Relaxed structures: amorphous Nb58Si35Ti7 oxide

A learned potential made each cell by melting and quenching, and DFT then relaxed it at 0 K.

A cell of the glass, with its volume free (Nb18O71Si11Ti2), relaxed in r2SCAN+rVV10:
102
Lattice="11.5906 0 0 0 11.5906 0 0 0 11.5906" pbc="T T T"
O 7.693 7.895 0.266
O 3.358 0.443 0.378
Si 4.936 11.573 0.48
Nb 2.02 10.312 0.647
O 9.753 9.398 0.666
O 8.422 1.521 1.011
O 0.773 9.01 1.003
O 4.066 4.951 1.214
O 5.851 1.025 1.328
O 6.478 5.798 1.295
O 5.075 10.136 1.256
Si 7.224 1.433 2.104
Nb 10.83 9.065 2.248
O 2.773 10.267 2.327
Nb 5.197 5.666 2.706
O 5.129 7.61 2.665
O 10.357 7.509 2.838
O 6.971 2.839 2.864
Nb 4.402 9.34 2.895
O 9.963 10.679 3.008
O 7.715 0.444 3.28
O 1.133 1.464 3.444
O 3.317 5.969 3.446
O 4.635 3.839 3.551
O 0.574 9.524 3.679
O 6.473 5.459 4.107
O 5.343 10.386 4.07
O 3.116 8.522 4.159
Nb 9.314 0.144 4.322
O 9.724 2.035 4.482
Nb 6.01 3.129 4.502
O 10.696 4.978 4.846
Nb 2.734 6.833 4.906
O 5.491 1.417 5.046
O 2.853 0.029 5.106
Nb 1.043 1.06 5.106
O 8.48 6.875 5.057
O 0.769 7.259 5.137
Si 0.363 8.893 5.122
O 11.127 0.01 5.321
O 7.91 3.614 5.285
O 10.384 8.634 5.442
Ti 9.917 3.473 5.585
O 8.406 10.768 5.641
Nb 4.555 11.364 5.613
Nb 10.248 6.673 5.705
O 0.384 2.855 5.789
O 2.041 5.121 5.857
Nb 7.472 5.451 5.859
O 4.2 6.955 6.05
O 5.635 4.179 6.222
O 1.251 9.506 6.339
O 4.534 9.598 6.433
O 7.031 8.679 6.644
O 9.159 5.157 6.707
O 2.143 1.72 6.972
Nb 1.707 3.76 6.981
Si 7.98 9.964 6.978
Nb 5.316 8.087 7.238
O 6.477 6.278 7.264
O 4.409 0.457 7.407
O 9.927 2.654 7.45
O 10.518 7.141 7.574
O 3.47 3.865 7.749
O 9.264 9.509 7.824
O 7.044 10.997 7.808
Si 1.502 9.523 7.944
Si 2.953 0.749 8.021
Nb 5.134 4.783 8.043
O 0.491 4.371 8.284
O 2.044 11.019 8.293
O 2.601 8.426 8.416
O 4.426 6.495 8.539
Si 10.283 8.457 8.517
O 6.8 4.003 8.624
O 0.115 9.23 8.729
Nb 10.593 3.291 8.997
O 5.235 8.809 8.974
O 9.298 4.633 9.386
O 3.168 1.444 9.468
O 0.597 2.052 9.509
Ti 6.96 11.249 9.619
Si 7.73 4.552 9.85
Nb 3.756 7.9 9.941
O 7.804 1.187 9.992
O 4.593 4.306 10.02
O 9.65 8.057 9.959
O 7.119 5.972 10.271
O 7.954 10.014 10.401
O 5.417 11.401 10.54
O 9.997 2.391 10.605
O 2.624 6.394 10.576
Nb 1.829 1.592 10.778
O 3.008 9.318 10.97
Si 8.483 2.127 11.116
O 7.673 3.539 11.109
Si 8.793 8.828 11.122
Nb 3.299 4.762 11.196
O 5.106 7.332 11.215
O 2.066 3.315 11.503
O 0.885 0.132 11.581
Si 6.594 6.767 11.583

A cell of the glass, with its volume free (Nb18O71Si11Ti2), relaxed in r2SCAN+rVV10:
102
Lattice="11.5552 0 0 0 11.5552 0 0 0 11.5552" pbc="T T T"
Ti 7.355 0.695 0.009
O 0.985 9.374 0.122
O 10.888 2.732 0.446
O 3.735 10.014 0.5
O 5.621 0.363 0.562
Si 2.49 9.006 0.662
O 1.359 4.182 0.785
Nb 10.999 10.627 0.917
Nb 6.155 5.511 1.068
O 0.993 0.293 1.19
O 8.259 1.782 1.181
Nb 1.324 2.125 1.321
O 5.056 3.964 1.391
O 3.207 2.017 1.678
O 7.849 6.084 1.709
Nb 9.87 2.456 1.986
O 2.297 8.66 2.216
O 9.717 9.655 2.166
Si 4.347 2.926 2.373
O 9.598 4.243 2.406
O 10.158 0.449 2.455
O 0.254 2.433 2.773
O 5.504 6.153 2.889
O 5.525 2.024 3.083
Si 9.297 10.816 3.201
O 7.686 11.124 3.282
Nb 8.71 5.729 3.403
O 3.508 3.784 3.469
Si 1.89 9.12 3.696
O 0.562 10.072 3.703
O 8.462 2.064 3.863
Nb 6.776 1.041 4.078
O 7.658 7.19 4.157
O 3.057 10.019 4.346
O 7.856 4.497 4.394
O 10.355 6.19 4.385
O 1.551 7.767 4.538
Nb 5.821 6.966 4.561
O 9.848 10.703 4.74
O 5.233 8.682 4.758
O 10.435 3.426 4.996
O 5.435 11.484 4.977
O 3.857 6.172 5.092
Si 11.435 10.654 5.084
Nb 3.458 4.051 5.307
O 1.571 4.991 5.327
Nb 11.259 4.952 5.47
O 0.54 0.48 5.588
O 5.252 3.826 5.554
O 2.742 2.352 5.733
Nb 8.496 2.968 5.713
Nb 4.375 10.17 5.756
O 7.128 1.679 5.856
Ti 2.488 7.023 5.901
O 0.236 9.566 6.29
O 6.069 6.385 6.369
O 3.006 8.629 6.658
O 2.956 11.128 6.789
O 7.75 4.297 6.854
Nb 1.704 1.315 6.96
O 9.478 2.446 7.254
Nb 5.96 4.704 7.276
O 10.679 4.846 7.253
O 0.444 2.624 7.415
O 3.674 4.656 7.381
O 5.35 9.808 7.373
O 1.788 6.425 7.54
Nb 1.571 9.81 7.591
Si 10.643 3.332 7.98
O 5.804 2.889 8.116
O 0.989 11.414 8.236
O 2.821 1.85 8.42
Si 2.618 5.342 8.429
O 9.411 10.719 8.587
Si 5.655 9.339 8.896
O 7.187 8.852 9.039
O 6.014 5.175 9.063
O 10.16 7.999 9.063
O 1.296 8.705 9.085
O 1.559 4.386 9.195
O 4.622 8.17 9.342
O 10.557 3.511 9.561
O 3.475 5.904 9.667
Nb 8.849 9.569 9.711
Nb 5.934 3.334 9.911
O 5.332 10.552 9.92
Si 2.943 1.931 10.016
O 7.059 1.849 10.212
Nb 11.503 7.972 10.27
O 4.151 2.984 10.403
Si 4.091 7.142 10.455
O 3.362 0.502 10.609
O 1.536 2.3 10.743
Nb 0.454 4.195 10.741
O 0.062 6.132 10.751
O 7.929 10.629 11.051
O 10.212 9.032 11.249
Si 4.531 11.135 11.201
O 10.296 0.085 11.287
O 6.896 4.436 11.28
O 2.848 7.691 11.348
O 5.263 6.741 11.514

A cell of the glass, with its volume free (Nb18O71Si11Ti2), relaxed in r2SCAN+rVV10:
102
Lattice="11.687 0 0 0 11.687 0 0 0 11.687" pbc="T T T"
O 2.698 5.885 0.128
Nb 1.614 9.793 0.074
Nb 5.818 7.901 0.205
O 11.173 3.187 0.35
O 9.388 1.093 0.493
O 6.57 6.261 0.786
O 9.378 6.694 0.796
O 3.106 10.417 0.939
O 8.409 4.084 1.002
O 5.759 9.616 1.015
Nb 11.046 7.382 1.111
O 1.485 7.985 1.123
O 1.721 3.542 1.283
O 0.124 5.707 1.342
Si 2.748 6.993 1.351
O 4.164 7.758 1.437
O 0.82 1.1 1.611
Si 0.401 2.636 1.611
O 0.471 10.298 1.599
Ti 8.99 0.024 1.943
O 8.878 9.862 1.896
Nb 7.919 5.787 2.019
O 7.18 0.294 2.141
Nb 4.397 9.904 2.369
Si 0.359 11.562 2.597
O 2.452 6.278 2.737
O 10.573 8.075 2.801
O 5.913 2.605 2.91
O 11.23 2.918 2.946
O 8.027 7.48 2.879
O 10.485 0.07 3.024
Si 9.07 8.732 3.04
O 4.51 11.523 3.143
O 8.585 1.982 3.164
O 6.616 5.05 3.19
Si 6.998 1.453 3.259
O 9.339 4.973 3.316
O 4.038 4.46 3.596
Si 5.547 3.948 3.741
O 3.084 9.142 3.739
O 5.796 9.486 3.733
O 1.322 11.587 3.914
Nb 9.721 3.381 4.039
Si 3.026 5.622 4.078
O 8.941 9.316 4.527
O 6.639 0.765 4.67
O 1.691 5.036 4.8
O 3.667 6.783 5.027
Nb 5.505 10.881 4.954
O 5.737 3.671 5.328
O 8.347 3.253 5.387
O 11.078 3.884 5.415
O 3.935 0.385 5.544
O 1.09 7.681 5.475
Nb 2.977 8.539 5.519
Nb 2.13 0.377 5.605
O 1.501 2.229 5.564
Nb 0.353 6.047 5.708
O 10.138 6.475 5.702
O 4.425 9.566 6.016
Si 8.43 9.701 6.001
O 10.838 1.335 6.099
O 6.94 10.29 6.067
Si 7.083 3.897 6.169
O 7.382 5.52 6.186
Si 0.115 2.664 6.275
O 1.796 10.256 6.347
O 9.393 10.852 6.56
O 8.399 8.349 6.951
Nb 8.827 6.305 7.061
Si 10.112 0.416 7.256
O 0.7 5.679 7.453
O 1.852 0.747 7.565
O 3.166 7.854 7.591
O 6.989 3.343 7.68
O 9.395 4.525 7.668
O 0.058 3.177 7.803
O 9.11 1.413 8.051
O 11.202 11.463 8.247
Nb 1.35 10.877 8.392
O 10.274 6.582 8.501
O 0.518 8.925 8.472
Ti 8.503 2.996 8.636
O 5.845 9.121 8.609
O 7.604 6.648 8.699
O 3.28 10.438 8.707
Nb 11.293 4.758 8.865
Nb 7.522 8.427 9.042
Nb 3.871 8.722 9.004
O 9.418 9.024 9.261
Nb 11.003 8.08 9.51
O 9.943 3.759 9.913
O 1.078 4.054 9.941
O 7.859 2.566 10.301
O 1.22 10.982 10.339
O 11.673 6.199 10.418
O 4.868 7.556 10.395
O 2.555 8.657 10.475
O 7.388 8.467 10.899
O 11.28 8.689 11.328
Nb 9.226 2.878 11.578
Nb 1.17 4.813 11.646

A cell of the glass, with its volume free (Nb18O71Si11Ti2), relaxed in r2SCAN+rVV10:
102
Lattice="11.5265 0 0 0 11.5265 0 0 0 11.5265" pbc="T T T"
O 8.176 8.972 0.07
Si 6.72 9.637 0.209
Nb 10.689 6.134 0.498
O 2.558 5.289 0.681
O 5.649 8.538 0.754
Ti 7.256 1.861 1.035
O 11.171 3.708 1.046
Si 5.408 6.962 0.994
Si 8.011 5.168 1.096
O 6.641 10.921 1.205
O 1.419 10.964 1.244
O 7.491 3.663 1.285
O 6.8 6.207 1.257
O 1.56 1.881 1.64
O 0.455 6.303 1.912
O 4.334 6.651 2.14
O 2.307 8.307 2.093
O 9.23 5.576 2.198
Nb 2.374 6.441 2.232
O 8.475 1.206 2.36
O 3.857 10.607 2.547
O 5.832 1.53 2.677
Nb 0.293 2.694 2.676
Nb 1.869 10.031 2.751
Nb 5.569 11.059 2.853
O 11.073 1.145 3.431
O 0.232 9.476 3.521
O 9.963 3.454 3.617
Si 9.409 4.977 3.74
O 6.445 9.584 3.662
Nb 9.195 1.318 3.987
O 1.366 3.33 3.996
O 2.44 5.767 3.964
O 7.944 5.091 4.368
O 3.752 2.049 4.537
Ti 5.584 2.144 4.492
O 10.386 5.986 4.53
O 8.747 11.052 4.458
O 2.133 10.647 4.575
O 5.779 0.112 4.752
O 7.586 2.08 4.761
O 5.675 3.976 4.844
O 1.893 7.988 5.256
Nb 7.245 10.294 5.335
Nb 0.664 9.69 5.441
Si 6.897 4.761 5.558
O 8.161 8.544 5.613
Nb 2.36 2.667 5.671
Nb 2.132 6.279 5.812
O 10.864 8.326 5.847
Si 10.545 6.754 5.959
O 11.18 11.175 6.001
O 9.639 1.727 6.131
O 2.696 4.35 6.243
O 0.671 2.058 6.297
O 6.502 6.182 6.296
O 0.411 6.063 6.543
O 7.544 0.028 6.719
O 5.745 1.993 6.661
O 7.626 3.886 6.723
Si 11.015 1.072 6.769
Nb 7.781 1.977 6.925
O 9.214 6.542 6.881
O 6.274 9.245 6.9
O 3.153 1.66 7.126
Nb 7.573 7.561 7.058
O 3.394 6.798 7.188
O 1.524 9.677 7.276
Si 4.621 1.492 7.732
O 4.958 11.458 8.073
O 10.87 0.889 8.342
O 8.297 1.848 8.649
Nb 5.434 9.73 8.584
O 5.633 7.618 8.718
O 8.318 8.29 8.74
O 3.701 9.203 8.837
Nb 3.801 7.041 8.963
O 4.779 2.346 9.088
Nb 1.48 9.384 9.081
O 11.188 8.994 9.264
O 3.304 5.251 9.493
O 2.148 7.675 9.749
O 9.242 10.788 9.855
Nb 9.778 1.272 9.959
O 10.4 3.079 10.052
Nb 9.414 9.016 10.079
O 1.723 10.92 10.052
O 6.23 10.088 10.237
Si 4.617 2.173 10.69
O 1.399 2.753 10.716
O 0.173 5.275 10.684
Si 0.08 3.646 10.965
O 11.226 0.785 11.12
O 3.45 1.128 11.068
Si 3.667 5.039 11.062
O 4.71 6.36 11.13
O 5.963 1.629 11.335
O 4.386 3.647 11.329
O 8.948 5.479 11.345
Nb 1.58 0.882 11.416
O 8.541 1.461 11.358
O 10.492 7.822 11.423

A cell of the glass, with its volume free (Nb18O71Si10Ti3), relaxed in r2SCAN+rVV10:
102
Lattice="11.4347 0 0 0 11.4347 0 0 0 11.4347" pbc="T T T"
O 9.174 3.584 0.003
O 3.082 11.388 0.099
Nb 2.949 1.879 0.377
O 11.281 5.133 0.445
Si 4.371 10.424 0.357
O 5.028 6.709 0.672
O 11.212 9.648 0.723
O 4.37 3.006 0.77
O 7.356 5.13 1.027
O 1.537 2.759 1.134
Nb 11.041 3.346 1.128
O 2.413 7.315 1.127
O 10.398 1.457 1.549
O 4.319 10.012 1.942
O 6.761 2.398 2.137
O 9.426 8.34 2.239
Si 10.828 9.167 2.236
O 3.853 1.144 2.391
O 9.663 3.972 2.426
Nb 5.762 6.417 2.361
Nb 4.953 2.747 2.653
Nb 7.85 3.904 2.726
O 6.845 7.957 2.718
O 5.675 4.55 2.825
Nb 2.166 7.202 2.818
O 1.505 0.066 2.894
O 0.544 8.263 2.893
Ti 11.226 0.891 3.025
O 1.405 5.454 3.083
O 10.547 10.524 3.114
O 0.325 2.804 3.23
O 4.201 6.837 3.192
Nb 3.21 10.892 3.234
O 3.352 3.708 3.366
Si 8.258 8.448 3.358
O 7.65 5.629 3.655
O 8.159 9.997 3.851
O 2.818 9.049 4.029
Nb 1.663 3.823 4.063
O 7.821 3.105 4.423
O 10.333 1.01 4.647
O 5.228 2.191 4.575
O 8.684 7.621 4.712
O 3.823 11.314 4.919
Nb 9.381 10.872 5.009
O 2.259 2.215 5.205
Si 7.946 6.231 5.156
O 2.162 7 5.234
O 7.811 0.638 5.519
Si 2.663 8.541 5.597
O 10.573 9.502 5.574
Ti 6.825 2.176 5.665
O 1.18 4.65 5.738
O 6.468 6.688 5.698
O 6.262 9.737 5.685
Nb 3.757 1.533 6.009
O 8.745 5.273 6.175
Si 1.568 6.046 6.435
O 4.037 8.4 6.424
Ti 5.826 8.203 6.463
O 1.536 9.217 6.489
O 5.749 0.848 6.785
O 4.408 3.141 6.929
O 8.874 10.584 6.956
O 7.258 3.234 7.087
O 0.335 6.856 7.114
Nb 7.019 10.844 7.101
Nb 11.148 8.69 7.187
O 2.776 5.88 7.49
O 3.216 1.113 7.755
O 6.793 8.825 7.92
Nb 8.446 4.412 7.97
O 9.503 8.072 7.965
O 7.584 6.178 8.212
O 9.3 2.521 8.56
Nb 4.121 2.57 8.736
O 10.202 4.983 8.707
O 0.093 9.758 8.677
O 6.936 11.194 8.99
Si 3.015 5.678 9.077
Nb 7.977 7.678 9.184
O 3.95 4.375 9.281
O 5.516 1.814 9.698
O 7.502 4.266 9.708
O 1.534 5.497 9.716
O 3.855 6.912 9.673
O 2.685 2.255 10.029
Nb 11.141 5.859 10.127
O 10.21 0.069 10.165
Nb 9.562 1.867 10.215
O 6.385 7.652 10.218
O 11.22 7.663 10.207
Si 6.528 0.65 10.276
O 8.849 9.071 10.39
Nb 10.571 9.65 10.368
O 8.933 6.259 10.589
Si 4.855 7.58 10.74
O 11.235 2.593 10.775
O 7.834 1.327 10.905
O 4.303 9.076 10.937
Si 8.168 4.864 11.076
O 5.714 11.254 11.407

A cell of the glass, with its volume free (Nb18O71Si11Ti2), relaxed in r2SCAN+rVV10:
102
Lattice="11.4385 0 0 0 11.4385 0 0 0 11.4385" pbc="T T T"
Nb 0.967 10.308 0.073
O 7.464 4.022 0.162
O 9.218 6.358 0.37
O 10.591 10.322 0.376
O 1.484 0.662 0.513
Si 5.963 3.514 0.493
O 7.081 8.447 0.634
Si 6.668 10.023 0.742
O 4.226 7.723 0.986
O 5.035 4.644 1.249
O 8.01 10.785 1.204
O 1.599 9.078 1.252
Nb 3.596 9.382 1.545
O 6.043 2.287 1.595
O 3.511 2.077 1.656
O 5.39 10.116 1.745
Si 2.253 1.103 1.878
Nb 9.56 10.041 2.049
Nb 10.069 6.142 2.109
O 0.322 6.312 2.057
O 9.628 8.269 2.177
O 9.794 4.215 2.412
O 2.892 11.149 2.51
Si 4.808 2.163 2.656
Si 5.153 4.948 2.854
O 11.21 10.795 2.869
O 1.254 1.742 2.969
O 6.726 5.181 3.171
O 4.373 6.255 3.41
O 3.483 8.929 3.474
O 4.699 3.528 3.551
O 4.846 0.877 3.654
O 8.696 10.634 3.687
O 10.008 1.787 3.809
Si 9.841 3.404 3.811
O 9.27 6.393 3.909
Nb 0.192 0.601 4.154
Nb 3.791 10.953 4.457
O 11.161 3.996 4.585
O 8.527 3.783 4.726
Nb 7.765 5.724 4.701
Nb 4.661 7.712 4.681
O 6.46 7.244 4.843
O 1.797 11.131 4.88
O 7.087 1.329 5.007
O 4.901 9.653 5.237
Nb 8.641 0.143 5.291
O 10.531 11.321 5.522
O 2.455 4.526 5.859
O 0.962 2.077 5.953
O 6.504 4.486 6.047
O 3.722 0.53 6.101
Nb 0.669 4.326 6.144
O 3.86 6.894 6.092
Nb 7.395 2.639 6.329
O 0.01 6.13 6.304
O 7.952 10.214 6.316
O 9.022 1.817 6.527
O 8.477 5.987 6.467
Nb 1.962 0.775 6.82
Ti 3.758 5.248 7.128
O 9.773 8.289 7.27
Si 10.999 7.213 7.449
O 0.852 10.794 7.427
O 6.527 1.459 7.659
O 4.258 3.396 7.666
Nb 7.084 5.609 7.728
O 6.999 7.621 7.716
O 0.913 8.111 7.662
Nb 8.125 9.058 7.89
O 0.156 3.977 7.954
O 7.676 3.707 8.132
O 5.245 5.724 8.087
Si 1.419 9.517 8.241
O 3.04 9.753 8.226
O 6.027 9.992 8.33
O 2.535 5.516 8.392
O 2.432 1.46 8.459
O 10.603 6.3 8.739
O 8.407 10.849 8.806
Nb 6.958 0.459 9.213
Nb 4.03 2.426 9.181
Si 11.087 4.838 9.259
O 4.738 0.605 9.368
Nb 4.528 9.996 9.412
O 7.925 5.665 9.472
O 8.454 8.396 9.742
O 0.927 9.623 9.777
O 4.611 8.176 9.899
Ti 8.22 3.677 9.97
O 9.983 3.947 10.022
Si 2.381 5.038 9.961
O 7.873 1.817 10.061
O 2.78 3.48 10.13
O 0.825 5.149 10.332
O 5.351 3.06 10.484
O 6.218 10.635 10.748
O 3.329 5.991 10.808
Nb 7.799 7.112 10.893
O 6.021 6.326 10.967
Si 4.566 6.984 11.011
O 3.396 10.185 11.201
